Relaxed structures: amorphous Hf64Si29La7 oxynitride with 12% N

A learned potential made each cell by melting and quenching, and DFT then relaxed it at 0 K.

A cell of the glass, with its volume free (Hf23La2N8O57Si10), relaxed in r2SCAN+rVV10:
100
Lattice="11.049 0 0 0 11.049 0 0 0 11.049" pbc="T T T"
Si 9.134 4.621 0.044
O 1.41 0.419 0.103
Si 1.256 5.066 0.338
O 2.789 9.069 0.436
N 9.351 3.034 0.51
N 10.789 8.811 0.52
Hf 0.276 2.029 0.681
Hf 9.073 9.966 0.741
O 1.707 3.6 0.833
O 7.814 0.929 1.121
Si 4.306 8.948 1.097
Hf 3.996 3.173 1.257
O 8.627 5.615 1.255
Hf 10.212 7.091 1.436
Hf 1.156 9.947 1.376
O 6.012 3.337 1.509
O 1.303 6.205 1.469
N 8.48 8.278 1.742
O 10.414 0.137 1.769
O 4.551 7.504 1.77
O 3.926 4.99 2.069
O 4.488 10.107 2.165
O 3.453 1.682 2.391
La 6.407 5.666 2.449
O 0.514 2.336 2.632
Hf 7.21 2.223 2.743
O 1.866 8.336 2.702
Hf 2.929 6.58 2.76
O 1.383 10.763 3.365
N 10.486 7.342 3.548
Hf 3.906 0.263 3.645
Hf 10.676 0.951 3.591
Hf 8.609 8.453 3.711
O 7.203 9.876 3.714
O 8.956 2.037 3.791
N 5.896 1.215 3.943
O 6.859 3.95 3.922
O 1.501 5.769 4.15
O 10.082 9.965 4.194
O 10.056 4.649 4.401
O 7.462 6.886 4.38
Hf 1.077 9.045 4.413
Si 10.933 5.993 4.459
O 4.024 6.569 4.539
O 3.04 9.475 4.712
Si 6.564 10.918 4.739
N 3.923 3.607 5.276
O 3.058 0.972 5.41
O 5.204 10.289 5.461
O 1.357 3.394 5.642
O 10.596 1.147 5.716
Hf 9.84 3.114 5.666
Hf 5.957 3.41 5.685
Hf 2.758 5.23 5.741
Si 2.727 2.538 5.82
Hf 4.224 8.303 5.824
O 7.699 0.151 5.87
Si 7.542 7.192 6.028
O 8.529 8.546 5.983
O 10.937 6.427 6.088
Hf 9.536 10.306 6.178
O 2.392 7.41 6.266
O 8.008 2.773 6.444
O 0.304 9.292 6.407
O 6.035 7.621 6.453
O 5.599 1.841 6.954
N 8.273 6.037 6.988
O 5.889 4.743 7.057
Hf 4.273 0.356 7.231
O 10.238 4.188 7.297
Si 9.898 5.773 7.306
O 2.831 2.117 7.443
O 4.003 9.294 7.624
Hf 7.471 1.269 7.74
Hf 0.979 7.791 7.684
N 2.823 4.995 7.791
O 9.259 0.212 7.894
O 6.11 10.8 8.116
O 10.609 6.669 8.479
Hf 6.809 5.643 8.584
La 0.41 0.586 8.728
O 1.147 9.433 8.89
O 3.26 0.276 8.978
Si 3.347 5.994 9.036
O 2.657 7.462 8.959
O 7.179 7.509 8.996
Hf 2.608 3.294 9.064
Hf 6.485 9.236 9.305
O 4.901 5.997 9.425
Hf 3.046 9.453 9.475
O 7.586 1.955 9.592
O 0.835 2.638 9.645
O 8.18 4.852 9.807
O 2.392 5.285 10.241
O 7.98 9.952 10.172
O 4.003 2.928 10.347
O 9.852 0.795 10.491
O 5.017 9.15 10.661
Si 8.521 1.719 10.882
O 10.711 5.291 10.966

A cell of the glass, with its volume free (Hf21La3N7O56Si10), relaxed in r2SCAN+rVV10:
97
Lattice="10.9197 0 0 0 10.9197 0 0 0 10.9197" pbc="T T T"
O 10.381 2.56 0.147
O 5.735 5.899 0.157
N 2.588 6.894 0.277
Hf 9.296 8.93 0.323
O 5.49 3.025 0.41
O 8.301 4.441 0.365
Si 9.775 1.192 0.735
Hf 1.457 3.032 0.751
O 8.236 1.44 1.148
Hf 3.981 5.727 1.115
O 7.82 7.768 1.103
Hf 2.164 8.687 1.131
O 3.528 10.388 1.122
O 0.196 8.943 1.323
Hf 7.069 3.15 1.577
O 2.905 4.118 1.648
O 10.76 0.83 2.032
O 6.174 10.378 2.063
O 8.884 9.893 2.164
Si 4.598 10.191 2.375
O 4.406 8.534 2.577
O 0.794 3.18 2.658
O 6.814 4.72 2.805
O 6.49 1.971 3.115
O 3.777 6.08 3.098
La 6.873 8.343 3.076
Hf 7.934 0.499 3.184
O 0.818 5.883 3.307
O 1.847 8.803 3.264
Hf 10.822 9.685 3.3
Si 10.892 1.921 3.353
O 9.204 5.426 3.442
N 9.245 2.287 3.578
Hf 2.365 4.651 3.616
O 4.108 10.909 3.717
O 10.041 7.936 3.81
Si 10.389 6.371 4.031
O 3.335 2.82 4.069
Si 7.744 5.093 4.086
N 1.003 1.058 4.35
Hf 3.357 7.816 4.423
O 6.872 10.293 4.534
O 7.303 6.568 4.637
O 9.449 10.508 4.579
Si 2.108 2.147 4.962
La 5.224 1.307 5.07
Si 8.712 2.661 5.129
O 5.301 7.924 5.182
O 1.379 3.657 5.309
O 2.557 6.08 5.312
N 7.771 4.043 5.401
O 7.707 1.448 5.614
O 10.46 6.159 5.678
Si 6.57 7.249 5.97
O 2.802 8.8 6.055
O 9.984 2.62 6.161
Hf 8.13 10.398 6.202
O 2.968 1.764 6.318
O 7.762 8.342 6.442
Hf 1.152 5.27 6.542
N 6.288 6.063 7.07
O 6.516 10.669 7.359
Hf 7.41 4.307 7.528
O 9.56 0.342 7.577
Si 9.791 1.962 7.629
O 2.34 4.234 7.944
O 1.293 6.963 7.882
Hf 2.516 8.71 7.939
La 9.743 7.391 7.961
O 0.388 9.218 7.992
Hf 2.425 2.232 8.169
O 2.379 0.121 8.263
O 0.394 1.941 8.331
O 10.845 5.093 8.289
N 8.764 2.922 8.517
O 3.53 6.911 8.504
N 5.836 4.035 8.696
Hf 5.26 6.107 8.821
O 4.282 9.399 8.834
O 8.356 5.535 8.87
Hf 6.398 9.653 9.046
Hf 0.483 10.817 9.043
O 4.18 2.017 9.19
Hf 1.983 5.752 9.428
O 6.515 7.566 9.391
O 8.39 9.352 9.485
Hf 9.76 4.162 9.768
Si 4.889 3.353 9.859
Hf 3.705 0.038 10.044
O 3.714 4.564 10.122
O 1.874 9.628 10.215
O 5.673 0.014 10.303
O 2.057 1.59 10.415
O 9.698 7.133 10.356
O 0.827 4.543 10.608
O 10.083 10.907 10.629
Hf 7.688 6.322 10.698

A cell of the glass, with its volume free (Hf23La2N8O57Si10), relaxed in r2SCAN+rVV10:
100
Lattice="10.8626 0 0 0 10.8626 0 0 0 10.8626" pbc="T T T"
O 7.894 2.189 0.471
O 1.892 10.517 0.505
Hf 1.766 8.431 0.555
Hf 4.688 9.886 0.743
O 2.999 3.091 0.842
O 5.693 2.865 1.114
O 5.071 7.604 1.112
O 8.88 8.53 1.18
O 1.149 4.649 1.345
Hf 8.799 6.516 1.32
O 6.652 9.958 1.325
O 7.271 5.16 1.402
O 3.909 0.8 1.683
O 0.705 1.417 2.054
O 3.27 9.183 2.113
Hf 7.373 3.345 2.216
O 9.425 3.102 2.43
O 1.821 7.035 2.353
Hf 4.253 2.982 2.505
Si 0.95 5.662 2.535
Hf 2.184 0.184 2.594
O 10.171 5.971 2.649
Hf 5.614 6.536 2.622
O 9.088 0.472 2.731
O 4.455 4.942 2.666
Si 10.18 1.669 2.779
Hf 8.059 9.618 2.799
O 0.92 9.379 2.991
O 7.478 7.384 3.054
O 6.052 2.872 3.658
O 3.171 1.919 3.899
Hf 2.839 8.239 3.928
O 8.02 4.717 3.997
O 1.046 4.918 3.995
O 4.776 7.653 4.013
O 9.454 8.571 4.043
O 10.558 2.198 4.314
Hf 9.949 4.19 4.278
O 6.882 10.076 4.319
Si 0.052 9.228 4.402
O 2.939 10.394 4.396
Hf 8.272 6.876 4.932
O 2.926 6.321 4.963
O 10.759 10.706 4.978
Si 3.524 0.898 5.156
O 9.983 5.911 5.45
N 1.045 8.198 5.352
O 6.412 6.149 5.485
Si 6.577 0.166 5.588
O 7.744 1.323 5.678
N 5.043 0.746 5.855
Hf 9.763 1.282 5.989
La 6.771 3.75 5.968
Hf 1.172 5.998 5.958
O 3.57 8.7 6.049
O 9.219 3.412 6.067
Hf 4.552 6.742 6.154
O 2.58 1.325 6.398
O 8.378 8.094 6.455
O 1.042 4.111 6.627
Si 2.06 8.48 6.72
O 6.885 10.121 6.985
O 4.534 4.836 7.091
O 9.605 10.442 7.234
O 2.348 6.993 7.345
Si 8.328 9.404 7.349
O 10.663 2 7.584
O 8.262 5.211 7.688
O 1.711 9.667 7.707
Hf 1.807 2.511 7.771
Hf 10.117 4.232 7.833
O 5.056 7.644 7.885
La 4.465 10.146 7.95
O 0.001 6.224 8.053
Si 4.509 4.261 8.651
O 8.593 9.104 8.899
Hf 0.113 10.355 8.935
N 3.382 3.049 9.039
O 1.634 0.929 9.079
O 7.512 1.189 9.115
N 6.102 3.861 9.076
O 0.822 3.838 9.24
O 9.051 3.337 9.383
Hf 7.755 5.151 9.541
Si 0.032 6.879 9.591
O 3.951 5.472 9.701
Hf 4.951 7.266 9.847
O 5.744 9.254 9.84
N 0.248 8.584 9.938
Si 8.766 1.822 9.971
N 4.601 0.598 10.053
O 9.927 0.743 10.137
Hf 6.03 2.089 10.145
N 6.968 6.924 10.225
O 3.412 8.614 10.309
N 9.606 6.064 10.402
O 1.495 6.518 10.389
Hf 2.149 4.553 10.479
Hf 7.563 8.829 10.5
Hf 2.849 1.387 10.609

A cell of the glass, with its volume free (Hf22La2N8O57Si11), relaxed in r2SCAN+rVV10:
100
Lattice="10.8591 0 0 0 10.8591 0 0 0 10.8591" pbc="T T T"
O 5.165 1.158 0.008
O 10.271 1.494 0.017
O 5.352 4.027 0.155
O 0.275 6.582 0.191
N 6.686 9.188 0.167
Hf 1.306 2.41 0.276
O 7.828 3.202 0.453
Hf 4.671 8.426 0.532
O 3.177 3.002 0.633
O 7.252 5.856 0.663
O 1.956 0.512 0.838
O 3.259 5.753 1.11
Hf 8.631 1.604 1.263
Si 5.3 0.941 1.63
Hf 1.649 7.294 1.571
O 6.9 0.671 1.793
N 0.591 9.007 1.906
Hf 4.189 4.14 1.963
O 4.64 10.369 2.027
O 0.666 3.445 2.133
Hf 7.36 9.442 2.12
O 8.751 7.904 2.224
O 3.284 8.397 2.229
O 5.956 7.807 2.282
O 9.06 5.16 2.515
O 9.01 10.683 2.511
O 5.032 2.236 2.554
Hf 1.985 10.42 2.606
Hf 7.326 6.147 2.689
O 9.322 2.585 2.802
Si 10.108 4.02 2.834
O 5.986 4.632 2.932
Si 10.314 8.167 2.857
N 0.384 6.79 3.316
O 2.74 1.393 3.607
N 0.434 0.478 3.741
O 3.242 4.237 3.722
Hf 4.678 8.742 3.871
O 6.583 9.663 4.019
Si 9.809 10.601 3.982
Hf 1.053 2.395 4.134
O 9.956 8.988 4.222
O 4.379 6.899 4.327
Hf 5.894 2.997 4.442
O 10.754 4.249 4.351
O 3.076 9.843 4.416
O 7.409 6.562 4.628
O 7.691 2.7 4.957
O 8.759 0.14 5.219
Hf 0.179 6.125 5.174
Hf 3.795 5.376 5.285
Hf 3.161 0.699 5.493
N 5.113 1.377 5.653
O 10.641 2.057 5.761
O 2.279 2.624 5.843
N 5.405 4.308 5.871
O 5.177 9.009 6.031
Hf 7.056 9.877 6.012
O 2.022 6.042 6.085
Si 7.888 6.858 6.109
O 9.219 5.853 6.31
O 8.291 8.402 6.275
Hf 8.802 1.928 6.392
O 0.269 7.546 6.729
O 1.926 0.364 7.06
Si 5.637 1.525 7.237
O 4.273 6.35 7.232
O 7.151 0.785 7.276
O 0.242 4.235 7.269
Si 1.672 7.123 7.341
Hf 1.079 2.215 7.446
O 8.489 3.647 7.438
O 6.901 6.559 7.356
Si 9.613 4.757 7.552
O 2.689 8.333 7.726
Hf 5.656 4.896 7.798
Hf 4.764 8.194 7.91
O 10.029 1.45 8.193
O 5.744 2.845 8.189
O 6.614 9.213 8.181
O 4.71 0.709 8.316
O 3.849 4.378 8.848
O 1.549 6.233 8.768
O 9.739 5.708 8.923
N 2.144 1.933 9.262
O 7.117 4.904 9.276
La 2.005 10.177 9.378
O 10.534 10.063 9.483
Si 9.749 0.582 9.557
Hf 6.278 10.605 9.609
Hf 4.091 2.515 9.65
La 7.682 7.302 9.67
O 4.407 9.543 9.671
Si 0.304 5.623 9.781
N 5.125 7.003 9.762
O 8.172 0.542 10.026
Hf 3.407 6.009 9.975
O 0.705 4.141 10.181
O 2.688 7.891 10.649
Si 6.913 4.421 10.798

A cell of the glass, with its volume free (Hf22La3N7O56Si9), relaxed in r2SCAN+rVV10:
97
Lattice="10.8757 0 0 0 10.8757 0 0 0 10.8757" pbc="T T T"
O 1.21 0.768 0.146
O 7.607 6.801 0.111
Hf 8.709 1.284 0.256
Hf 8.323 8.72 0.268
O 1.365 9.028 0.604
O 4.34 1.856 0.698
O 10.276 7.446 0.702
O 7.506 10.607 0.676
Si 5.724 2.523 1.099
O 0.469 4.888 1.078
O 5.667 4.141 1.188
Si 1.827 4.01 1.263
Si 4.644 5.424 1.445
O 9.041 2.555 1.616
La 8.868 4.816 1.576
O 3.813 8.254 1.585
Si 0.512 8.104 1.732
O 3.092 4.936 1.776
O 1.706 2.745 2.227
O 8.131 8.592 2.198
O 6.112 1.88 2.543
O 1.542 7.191 2.598
O 10.743 9.197 2.727
La 6.557 10.367 2.787
N 5.221 6.184 2.881
O 9.86 6.369 3.237
Hf 3.586 7.633 3.431
O 7.041 4.144 3.736
O 4.903 9.187 3.696
Si 6.42 5.63 3.953
Hf 9.061 8.198 3.985
Hf 2.158 2.743 4.126
O 4.123 3.482 4.169
Hf 0.661 6.078 4.301
O 7.579 6.716 4.377
O 2.487 9.206 4.417
Hf 0.65 10.106 4.524
O 1.512 0.978 4.619
Hf 5.944 2.531 4.556
O 2.744 6.072 4.64
O 7.273 9.106 4.602
O 9.507 10.286 4.594
N 0.766 4.086 4.677
O 7.157 1.004 4.917
O 0.124 8.027 4.992
O 4.46 1.039 5.227
Hf 4.113 9.861 5.429
O 5.852 5.601 5.516
Hf 3.997 4.898 5.74
Hf 6.516 7.711 6.009
N 4.405 7.802 5.964
Hf 8.043 10.443 6.004
O 2.662 3.226 6.336
O 10.827 5.954 6.394
O 8.849 8.403 6.383
O 5.376 3.153 6.582
O 0.689 10.082 6.633
Hf 0.858 4.137 6.775
O 6.175 9.68 6.795
Hf 3.841 1.693 7.105
Hf 10.833 8.003 7.06
O 10.23 2.99 7.166
Si 3.496 7.348 7.336
N 3.394 10.379 7.289
O 9.052 0.521 7.412
O 1.952 7.825 7.375
N 3.552 5.648 7.589
O 7.853 2.856 7.839
O 6.969 6.939 7.757
Si 1.779 10.544 7.794
La 8.6 5.265 7.929
Si 9.243 1.997 7.981
O 5.453 1.039 8.314
O 1.992 1.269 8.265
Hf 6.078 2.983 8.745
O 1.091 4.802 8.722
O 10.065 7.165 8.733
O 4.321 7.971 8.708
Hf 5.15 9.975 8.75
O 3.984 3.038 8.913
O 6.492 4.849 9.116
O 0.997 9.786 9.052
O 9.627 1.904 9.53
Hf 3.077 4.998 9.462
Hf 6.148 6.808 9.658
O 6.605 8.884 9.804
O 9.335 4.855 10.051
Hf 0.092 5.995 10.12
N 3.691 10.29 10.135
O 2.015 6.7 10.162
Hf 2.943 1.4 10.265
Si 0.616 10.233 10.584
O 6.808 2.28 10.698
O 2.281 3.465 10.673
Hf 3.253 8.256 10.657
N 4.494 6.174 10.76
O 9.882 10.189 10.806

A cell of the glass, with its volume free (Hf22La2N8O55Si10), relaxed in r2SCAN+rVV10:
97
Lattice="10.8184 0 0 0 10.8184 0 0 0 10.8184" pbc="T T T"
O 9.939 5.277 0.177
Hf 7.312 2.468 0.318
O 5.317 4.037 0.306
O 7.298 5.584 0.256
O 5.379 7.012 0.299
Hf 1.172 4.558 0.497
N 2.532 2.808 0.561
O 0.239 9.337 0.567
O 5.094 10.751 0.585
O 8.962 7.548 0.691
Hf 3.251 7.228 0.814
N 8.79 1.24 0.944
O 1.26 6.623 0.929
Si 5.725 5.499 1.01
O 2.614 8.876 1.72
O 10.783 2.694 1.878
O 4.171 5.642 1.867
Hf 8.694 5.833 1.92
La 8.729 9.716 1.853
O 6.203 2.159 1.958
O 8.384 3.652 2.013
Si 1.133 9.511 1.974
O 1.254 0.32 2.095
Si 9.286 2.212 2.27
Hf 1.916 2.282 2.444
O 1.678 4.461 2.441
Hf 5.215 0.425 2.516
O 6.519 5.237 2.533
O 3.766 1.762 2.903
O 0.011 8.907 3.007
O 8.162 7.436 3.104
O 6.684 9.983 3.084
O 10.221 5.906 3.244
O 4.857 7.849 3.281
Hf 6.931 3.139 3.632
N 8.617 1.729 3.765
Hf 4.721 5.72 3.802
O 3.957 10.309 3.871
O 2.212 8.202 4.144
Si 3.727 8.742 4.083
Hf 1.098 4.869 4.297
O 5.975 1.433 4.381
O 1.984 2.849 4.413
O 5.081 3.776 4.355
Hf 6.85 8.305 4.408
O 8.686 9.525 4.405
Hf 9.976 7.731 4.492
Hf 3.84 2.177 4.891
Hf 7.672 0.357 5.046
N 3.086 5.632 5.006
O 6.114 6.486 5.057
O 10.468 3.866 5.162
O 7.817 4.117 5.386
O 0.509 6.465 5.44
O 4.091 8.375 5.662
O 8.327 7.458 5.848
O 6.319 9.716 5.8
Hf 2.061 7.623 6.088
O 0.114 8.757 6.146
Si 9.26 3.879 6.162
Si 3.693 5.056 6.532
N 4.239 1.042 6.579
O 3.401 3.437 6.588
Hf 7.176 5.919 6.66
O 8.612 10.74 6.808
Hf 4.621 9.954 6.922
O 6.907 1.919 6.997
O 5.33 4.78 6.995
O 9.589 2.756 7.312
O 9.071 5.151 7.262
O 2.682 9.202 7.434
N 2.864 6.153 7.477
Hf 5.084 2.629 7.555
Hf 9.734 9.228 7.67
Hf 8.401 1.411 8.227
O 6.677 6.833 8.303
O 0.561 8.773 8.807
O 5.322 9.884 8.777
O 9.786 0.089 8.947
O 9.085 7.78 8.978
Si 2.164 9.185 8.984
Hf 9.825 4.447 9.107
O 0.703 5.958 9.15
Si 2.397 6.193 9.055
O 4.34 2.68 9.329
O 8.249 3.246 9.495
O 6.82 1.031 9.71
O 0.382 3.272 9.718
N 2.691 7.759 9.741
O 2.335 10.596 9.675
Hf 7.287 7.402 10.064
Si 6.006 10.44 10.119
N 2.987 5.122 10.233
Hf 10.73 7.519 10.414
La 0.629 0.993 10.452
Si 3.771 3.602 10.541
O 7.14 9.357 10.595
